Relaxed structures: I-43d Y2C3(100) on Fm-3m CaS(100)

1 cell of Y2C3(100) on 4 of CaS(100), with [001] along [011]; the film is strained by −2.2% and −2.2% in the plane and +2.0% along its normal. The learned potential PET-MAD placed the film on the substrate, for up to three pairs of terminations. DFT then relaxed up to 6 Å on each side of the interface, with the rest of the substrate held and the rest of the film rigid, and the same atoms of each slab alone.

The interface (36 C, 28 Ca, 28 S and 24 Y atoms), relaxed in r2SCAN+rVV10:
116
Lattice="8.0386 0 0 0 8.0386 0 0 0 44.8" pbc="T T F"
S 2.013 2.008 6.55
S 6.032 2.008 6.55
S 2.013 6.027 6.55
S 6.032 6.027 6.55
Ca 0.003 4.017 6.631
Ca 4.023 4.017 6.631
Ca 0.003 8.036 6.631
Ca 4.023 8.036 6.631
S 0 -0.001 9.424
S 4.02 -0.001 9.424
Ca 2.012 2.009 9.39
Ca 6.031 2.009 9.39
S 0 4.019 9.424
S 4.02 4.019 9.424
Ca 2.012 6.028 9.39
Ca 6.031 6.028 9.39
Ca 0 0 12.247
Ca 4.019 0 12.247
S 2.01 2.01 12.247
S 6.029 2.01 12.247
Ca 0 4.019 12.247
Ca 4.019 4.019 12.247
S 2.01 6.029 12.247
S 6.029 6.029 12.247
S 0 0 15.089
S 4.019 0 15.089
Ca 2.01 2.01 15.089
Ca 6.029 2.01 15.089
S 0 4.019 15.089
S 4.019 4.019 15.089
Ca 2.01 6.029 15.089
Ca 6.029 6.029 15.089
Ca 0 0 17.931
Ca 4.019 0 17.931
S 2.01 2.01 17.931
S 6.029 2.01 17.931
Ca 0 4.019 17.931
Ca 4.019 4.019 17.931
S 2.01 6.029 17.931
S 6.029 6.029 17.931
S 4.031 0.011 20.722
Ca 2.002 2.001 20.757
Ca 6.06 2.023 20.759
S 0.025 4.04 20.778
S 4.013 4.001 20.764
Ca 2.039 6.03 20.795
Ca 6.021 6.011 20.788
S 0.007 8.011 20.787
Ca 4.164 0.083 23.447
S 1.945 1.941 23.613
S 6.12 2.034 23.553
Ca 4.037 3.923 23.642
Ca 8.009 4.056 23.56
Ca 7.992 7.971 23.634
S 5.979 6.014 23.684
S 2.095 6.065 23.686
C 3.459 3.809 26.051
Y 2.391 1.621 26.322
Y 3.417 6.251 26.316
C 2.82 3.95 27.215
Y 5.378 3.48 27.507
C 7.316 2.15 27.685
Y 0.537 4.332 27.734
C 6.593 5.69 27.763
C 0.557 1.848 27.867
C 5.298 5.949 27.867
C 2.915 7.9 28.093
Y 5.3 0.281 28.382
Y 0.549 7.534 28.434
Y 2.511 2.29 29.523
C 2.962 7.934 29.475
Y 3.324 5.531 29.553
C 4.957 2.271 29.849
C 4.741 3.589 29.945
C 1.073 4.221 30.025
C 0.869 5.565 29.996
C 6.939 7.946 30.26
Y 7.302 2.289 30.376
Y 6.544 5.563 30.39
Y 4.515 0.292 31.563
Y 1.295 7.544 31.591
C 6.923 7.994 31.629
C 2.523 1.919 31.934
C 3.241 5.881 31.98
C 4.558 5.994 32.159
C 1.237 1.855 32.275
C 6.921 3.974 32.392
Y 4.504 3.529 32.496
Y 1.315 4.292 32.488
Y 6.498 6.358 33.646
Y 7.354 1.461 33.659
C 6.917 3.909 33.739
C 4.876 0.319 34.067
C 0.918 7.489 34.078
C 4.953 1.606 34.412
C 0.853 6.202 34.431
Y 2.494 1.485 34.511
C 2.925 3.898 34.487
Y 3.313 6.321 34.483
Y 5.322 3.541 35.745
C 2.91 3.922 35.842
Y 0.497 4.279 35.756
C 5.217 5.988 35.941
C 0.582 1.839 35.973
C 7.393 1.63 36.364
C 6.444 6.175 36.352
Y 5.335 0.408 36.608
Y 0.466 7.406 36.618
C 2.897 7.971 36.616
Y 2.459 2.302 37.787
Y 3.357 5.517 37.77
C 2.898 7.92 37.917
C 4.94 2.372 38.036
C 0.874 5.443 38.042
C 4.594 3.534 38.375
C 1.231 4.288 38.392

The strained slab of I-43d Y2C3(100) alone (36 C and 24 Y atoms), relaxed in r2SCAN+rVV10:
60
Lattice="8.0386 0 0 0 8.0386 0 0 0 25.6" pbc="T T F"
C 3.715 3.959 6.588
Y 3.128 1.642 6.877
Y 4.162 6.35 6.877
C 3.623 4.062 7.898
Y 6.052 3.522 8.131
Y 1.219 4.415 8.149
C 8.025 2.231 8.242
C 7.285 5.712 8.234
C 1.285 1.933 8.391
C 5.999 6.034 8.396
C 3.634 7.982 8.639
Y 6 0.348 8.932
Y 1.254 7.6 8.915
C 3.62 7.988 10.032
Y 3.243 2.346 10.061
Y 4.028 5.583 10.063
C 5.683 2.322 10.487
C 5.503 3.655 10.505
C 1.728 4.277 10.517
C 1.575 5.613 10.457
C 7.669 7.995 10.783
Y 8.036 2.332 10.89
Y 7.253 5.615 10.899
Y 5.233 0.352 12.105
Y 2.021 7.606 12.101
C 7.647 8.008 12.152
C 3.238 1.973 12.462
C 3.956 5.936 12.507
C 5.273 6.049 12.686
C 1.952 1.91 12.803
C 7.636 4.029 12.919
Y 5.219 3.584 13.023
Y 2.03 4.347 13.015
Y 0.03 1.516 14.186
Y 7.213 6.413 14.173
C 7.632 3.963 14.266
C 5.591 0.373 14.595
C 1.633 7.544 14.605
C 5.668 1.661 14.94
Y 3.209 1.54 15.039
C 3.64 3.953 15.015
C 1.568 6.257 14.958
Y 4.028 6.375 15.011
Y 6.037 3.596 16.273
Y 1.212 4.334 16.284
C 3.625 3.977 16.369
C 1.297 1.894 16.501
C 5.932 6.043 16.468
C 0.069 1.685 16.892
C 7.159 6.229 16.88
Y 6.05 0.462 17.135
Y 1.181 7.46 17.146
C 3.612 8.025 17.143
Y 3.174 2.357 18.315
Y 4.072 5.572 18.297
C 3.613 7.975 18.445
C 5.655 2.427 18.564
C 1.589 5.498 18.57
C 5.309 3.589 18.902
C 1.946 4.343 18.919

The interface (36 C, 28 Ca, 28 S and 24 Y atoms), relaxed in r2SCAN+rVV10:
116
Lattice="8.0386 0 0 0 8.0386 0 0 0 46.08" pbc="T T F"
S 2.013 2.008 7.029
S 6.032 2.008 7.029
S 2.013 6.027 7.029
S 6.032 6.027 7.029
Ca 0.003 4.017 7.111
Ca 4.023 4.017 7.111
Ca 0.003 8.036 7.111
Ca 4.023 8.036 7.111
S 0 -0.001 9.904
S 4.02 -0.001 9.904
Ca 2.012 2.009 9.87
Ca 6.031 2.009 9.87
S 0 4.019 9.904
S 4.02 4.019 9.904
Ca 2.012 6.028 9.87
Ca 6.031 6.028 9.87
Ca 0 0 12.727
Ca 4.019 0 12.727
S 2.01 2.01 12.727
S 6.029 2.01 12.727
Ca 0 4.019 12.727
Ca 4.019 4.019 12.727
S 2.01 6.029 12.727
S 6.029 6.029 12.727
S 0 0 15.569
S 4.019 0 15.569
Ca 2.01 2.01 15.569
Ca 6.029 2.01 15.569
S 0 4.019 15.569
S 4.019 4.019 15.569
Ca 2.01 6.029 15.569
Ca 6.029 6.029 15.569
Ca 0 0 18.411
Ca 4.019 0 18.411
S 2.01 2.01 18.411
S 6.029 2.01 18.411
Ca 0 4.019 18.411
Ca 4.019 4.019 18.411
S 2.01 6.029 18.411
S 6.029 6.029 18.411
S 4.051 0.027 21.231
S 0.004 4.033 21.208
Ca 6.021 6.023 21.248
Ca 2.024 6.053 21.22
Ca 1.989 1.989 21.268
Ca 6.058 2.021 21.268
S 4.023 3.997 21.258
S 8.012 8.027 21.28
Ca 3.993 0.045 23.991
Ca 0.147 4.101 23.969
S 2.112 6.091 23.953
S 1.975 1.965 24.132
Ca 3.941 3.97 24.078
S 5.938 5.977 24.147
S 6.088 2.085 24.183
Ca 8.017 7.95 24.23
C 0.293 4.357 26.447
C 7.048 7.994 26.676
C 0.688 5.517 26.772
Y 7.124 2.319 26.886
Y 6.22 5.687 26.913
C 6.601 7.965 27.923
Y 1.065 7.538 28.142
Y 4.287 0.428 28.351
C 2.265 1.758 28.417
C 3.064 6.328 28.407
C 0.979 1.995 28.592
C 4.313 5.945 28.551
C 6.632 3.992 28.827
Y 0.968 4.385 29
Y 4.264 3.577 29.076
Y 7.049 1.574 30.205
C 6.684 3.974 30.18
Y 6.245 6.402 30.15
C 4.59 1.613 30.616
C 0.667 6.363 30.566
C 0.444 7.679 30.607
C 4.786 0.27 30.662
C 2.654 3.994 30.935
Y 3.013 6.371 31.041
Y 2.229 1.62 31.054
Y 0.201 4.415 32.221
Y 5.033 3.583 32.256
C 2.617 3.993 32.302
C 6.96 1.931 32.643
C 6.242 6.007 32.597
C 0.238 2.044 32.822
C 4.957 5.944 32.938
C 2.602 0.024 33.055
Y 5.034 0.342 33.151
Y 0.185 7.618 33.159
Y 2.179 2.406 34.313
Y 3.033 5.565 34.318
C 2.643 8.005 34.403
C 4.679 3.612 34.734
C 0.571 4.386 34.735
C 4.59 2.295 34.97
C 0.635 5.688 35.021
Y 7.056 2.369 35.155
Y 6.219 5.573 35.172
C 6.596 8 35.198
Y 4.207 0.373 36.283
Y 0.981 7.606 36.418
C 6.619 0.031 36.564
C 0.952 2.001 36.662
C 4.282 5.994 36.7
C 2.212 2.167 37.041
C 3.043 5.712 37.015
Y 4.221 3.505 37.15
C 6.61 4.104 37.25
Y 1.01 4.457 37.255
Y 7.197 1.577 38.389
Y 6.181 6.337 38.369
C 6.455 3.875 38.543
C 0.572 6.423 38.725
C 0.218 7.575 39.1

The strained slab of I-43d Y2C3(100) alone (36 C and 24 Y atoms), relaxed in r2SCAN+rVV10:
60
Lattice="8.0386 0 0 0 8.0386 0 0 0 25.92" pbc="T T F"
C 0.664 4.338 6.612
C 1.065 5.496 6.934
C 6.919 7.984 7.052
Y 7.589 2.258 7.274
Y 6.635 5.617 7.259
Y 1.444 7.446 8.426
C 7.063 7.946 8.366
Y 4.673 0.363 8.556
C 2.673 1.641 8.67
C 3.462 6.227 8.714
C 1.387 1.932 8.847
C 4.725 5.894 8.9
C 7.048 3.901 9.113
Y 1.358 4.312 9.257
Y 4.656 3.508 9.362
Y 7.458 1.483 10.489
C 7.023 3.896 10.479
Y 6.658 6.317 10.466
C 5.182 0.191 10.941
C 4.986 1.517 10.862
C 1.086 6.29 10.862
C 0.864 7.602 10.917
C 3.05 3.905 11.22
Y 2.637 1.537 11.321
Y 3.427 6.281 11.325
Y 5.448 3.502 12.544
Y 0.616 4.334 12.51
C 3.031 3.912 12.59
C 7.375 1.85 12.931
C 6.656 5.926 12.885
C 0.653 1.963 13.11
C 5.371 5.863 13.226
C 3.016 7.982 13.343
Y 5.449 0.261 13.439
Y 0.6 7.537 13.447
Y 2.594 2.325 14.601
Y 3.448 5.484 14.606
C 3.057 7.924 14.691
C 5.093 3.531 15.022
C 0.985 4.305 15.023
C 5.004 2.214 15.258
C 1.049 5.607 15.309
Y 7.471 2.288 15.443
Y 6.634 5.492 15.46
C 7.011 7.919 15.486
Y 4.621 0.292 16.571
Y 1.395 7.525 16.706
C 7.034 7.989 16.852
C 1.366 1.92 16.95
C 4.696 5.913 16.988
C 2.626 2.086 17.329
C 3.458 5.631 17.303
Y 4.636 3.424 17.439
C 7.025 4.023 17.539
Y 1.425 4.376 17.543
Y 7.612 1.496 18.677
Y 6.596 6.256 18.657
C 6.869 3.794 18.831
C 0.987 6.343 19.013
C 0.633 7.494 19.389

The interface (36 C, 28 Ca, 28 S and 24 Y atoms), relaxed in r2SCAN+rVV10:
116
Lattice="8.0386 0 0 0 8.0386 0 0 0 44.8" pbc="T T F"
S 2.013 2.008 6.586
S 6.032 2.008 6.586
S 2.013 6.027 6.586
S 6.032 6.027 6.586
Ca 0.003 4.017 6.667
Ca 4.023 4.017 6.667
Ca 0.003 8.036 6.667
Ca 4.023 8.036 6.667
Ca 2.012 2.009 9.426
Ca 6.031 2.009 9.426
Ca 2.012 6.028 9.426
Ca 6.031 6.028 9.426
S 0 -0.001 9.46
S 4.02 -0.001 9.46
S 0 4.019 9.46
S 4.02 4.019 9.46
Ca 0 0 12.283
Ca 4.019 0 12.283
S 2.01 2.01 12.283
S 6.029 2.01 12.283
Ca 0 4.019 12.283
Ca 4.019 4.019 12.283
S 2.01 6.029 12.283
S 6.029 6.029 12.283
S 0 0 15.125
S 4.019 0 15.125
Ca 2.01 2.01 15.125
Ca 6.029 2.01 15.125
S 0 4.019 15.125
S 4.019 4.019 15.125
Ca 2.01 6.029 15.125
Ca 6.029 6.029 15.125
Ca 0 0 17.967
Ca 4.019 0 17.967
S 2.01 2.01 17.967
S 6.029 2.01 17.967
Ca 0 4.019 17.967
Ca 4.019 4.019 17.967
S 2.01 6.029 17.967
S 6.029 6.029 17.967
S 8.035 0.019 20.795
Ca 2.02 2.021 20.81
Ca 6.004 1.994 20.806
S 4.038 4.039 20.803
S 8.008 4 20.807
Ca 1.988 6.018 20.808
Ca 6.043 6.046 20.808
S 4.011 8.022 20.797
Ca 0.091 0.05 23.617
S 2.057 2.075 23.617
Ca 8.022 3.958 23.607
Ca 4.01 4.088 23.595
S 1.942 5.965 23.616
Ca 3.911 7.981 23.624
S 5.927 1.982 23.678
S 6.107 6.061 23.674
C 7.84 0.272 26.129
C 4.234 7.728 26.133
C 0.111 1.451 26.466
Y 5.666 1.651 26.48
C 6.102 4.016 26.544
Y 6.415 6.358 26.513
C 3.931 6.543 26.469
Y 0.424 3.492 27.861
C 6.033 3.886 27.851
Y 3.65 4.522 27.876
C 2.482 2.315 28.118
C 1.579 5.697 28.147
C 3.72 1.986 28.365
C 0.332 5.996 28.373
C 6.048 7.977 28.592
Y 0.39 0.359 28.721
Y 3.681 7.641 28.718
Y 5.656 2.406 29.867
Y 6.455 5.611 29.917
C 6.068 8.028 29.926
C 0.064 2.338 30.204
C 4.017 5.669 30.181
C 7.959 3.664 30.34
C 4.073 4.35 30.373
Y 2.414 2.373 30.741
C 2.018 8.005 30.665
Y 1.647 5.625 30.77
Y 7.652 0.415 31.949
Y 4.445 7.622 31.983
C 2.029 8.032 32.029
C 5.654 2.008 32.325
C 6.373 5.97 32.37
C 7.689 6.083 32.549
C 4.369 1.944 32.666
Y 7.642 3.638 32.821
C 2.022 4.026 32.795
Y 4.44 4.337 32.913
Y 2.415 1.527 33.95
Y 1.594 6.394 34.068
C 2.121 3.982 34.152
C 8.012 0.279 34.442
C 0.017 1.633 34.432
C 4.003 7.663 34.534
Y 5.693 1.6 34.826
C 3.984 6.364 34.855
Y 6.434 6.391 34.915
C 5.993 3.998 35.019
Y 0.372 3.507 35.935
Y 3.59 4.361 36.099
C 5.981 3.781 36.389
C 0.394 5.883 36.492
Y 0.32 0.314 36.804
C 5.95 0.399 36.791
C 1.65 6.238 36.813
C 2.189 1.983 36.943
Y 3.6 7.66 36.981
C 3.373 2.113 37.459
C 6.036 7.523 37.785
Y 5.573 2.291 38.174
Y 6.768 5.425 38.234

The strained slab of I-43d Y2C3(100) alone (36 C and 24 Y atoms), relaxed in r2SCAN+rVV10:
60
Lattice="8.0386 0 0 0 8.0386 0 0 0 25.6" pbc="T T F"
C 7.668 0.393 6.726
C 4.25 7.725 6.728
C 8.028 1.552 7.073
C 3.902 6.561 7.075
C 6.002 4.065 7.157
Y 5.537 1.689 7.273
Y 6.386 6.437 7.294
Y 0.348 3.548 8.519
C 5.961 4.024 8.467
Y 3.565 4.576 8.533
C 2.399 2.365 8.781
C 1.507 5.762 8.804
C 3.648 2.044 9.031
C 0.26 6.074 9.045
C 5.969 0.022 9.262
Y 0.308 0.439 9.366
Y 3.599 7.691 9.366
C 6 0.054 10.607
Y 5.571 2.47 10.556
Y 6.382 5.67 10.594
C 8.037 2.413 10.877
C 3.931 5.724 10.871
C 7.844 3.733 10.997
C 4.03 4.403 11.026
C 1.947 0.029 11.323
Y 2.34 2.424 11.399
Y 1.569 5.693 11.432
Y 7.577 0.475 12.61
Y 4.37 7.682 12.644
C 1.954 0.053 12.69
C 5.579 2.067 12.986
C 6.297 6.03 13.031
C 7.614 6.143 13.21
C 4.293 2.004 13.327
Y 7.566 3.697 13.482
C 1.946 4.085 13.456
Y 4.364 4.397 13.574
Y 2.34 1.586 14.611
Y 1.518 6.454 14.729
C 2.046 4.042 14.813
C 7.936 0.339 15.103
C 7.98 1.693 15.093
C 3.928 7.722 15.195
Y 5.618 1.659 15.487
C 3.909 6.423 15.516
Y 6.359 6.45 15.576
C 5.918 4.057 15.68
Y 0.297 3.566 16.596
Y 3.514 4.421 16.76
C 5.905 3.841 17.05
C 0.319 5.942 17.153
Y 0.244 0.373 17.465
C 5.875 0.458 17.451
C 1.574 6.298 17.474
C 2.114 2.043 17.604
Y 3.524 7.72 17.642
C 3.297 2.173 18.121
C 5.961 7.583 18.446
Y 5.497 2.351 18.835
Y 6.693 5.485 18.896
